Relaxed surfaces of HgMo3S6 (P6322)

Miller indices refer to the conventional cell with roughly a = 5.5 Å, c = 17.5 Å. A slab's termination, or an adsorbate's site, needn't be the most stable one. Unless it was free, the lattice is the bulk crystal's, which may come from another functional.

A (0001) slab (4 Hg, 12 Mo and 24 S atoms), relaxed in r2SCAN+rVV10:
40
Lattice="5.4937 0 0 0 9.5154 0 0 0 32.4154" pbc="T T F"
Hg 2.738 7.93 7.171
S 1.829 0.007 10.178
S 4.574 1.587 10.177
S 1.831 3.169 10.178
S 4.579 4.759 10.177
S 1.825 6.339 10.178
S 4.582 7.927 10.177
Mo 5.492 0.001 11.732
Mo 2.746 1.587 11.742
Mo 5.493 3.172 11.731
Mo 2.746 4.757 11.731
Mo 5.492 6.343 11.742
Mo 2.745 7.929 11.724
S 4.582 1.586 13.292
S 1.828 3.176 13.292
S 4.575 4.753 13.292
S 1.836 6.346 13.29
S 4.571 7.934 13.29
S 1.828 9.509 13.29
Hg 2.742 1.586 16.209
Hg 0.004 6.343 16.206
S 0.911 1.588 19.126
S 3.669 3.176 19.126
S 0.919 4.751 19.126
S 3.659 6.344 19.123
S 0.919 7.934 19.123
S 3.666 9.511 19.123
Mo 0.001 -0.001 20.684
Mo 2.749 1.585 20.673
Mo 0.002 3.172 20.692
Mo 2.749 4.758 20.684
Mo 0.001 6.344 20.673
Mo 2.748 7.929 20.685
S 3.662 0.002 22.238
S 0.922 1.582 22.238
S 3.659 3.169 22.239
S 0.918 4.765 22.238
S 3.667 6.344 22.238
S 0.915 7.927 22.237
Hg 0.008 3.173 25.245

A (0001) slab (2 Hg, 6 Mo and 12 S atoms), relaxed in r2SCAN+rVV10 with the first 7 atoms held:
20
Lattice="5.4937 0 0 -2.7469 4.7577 0 0 0 29.5139" pbc="T T F"
Hg 0 3.172 13.306
S 1.83 0.007 16.208
S 4.572 1.581 16.208
S 1.838 3.169 16.208
Mo 0 0 17.765
Mo 2.747 1.586 17.776
Mo 0 3.172 17.754
S 0.914 1.589 7.292
S -1.828 3.172 7.292
S 0.914 4.755 7.292
Mo 0 0 8.844
Mo 2.747 1.586 8.844
Mo 0 3.172 8.855
S 3.665 0.005 10.405
S 0.919 1.581 10.405
S 3.657 3.172 10.405
S -0.91 1.589 19.322
S 1.826 3.175 19.322
S -0.916 4.751 19.322
Hg 2.747 1.586 22.33
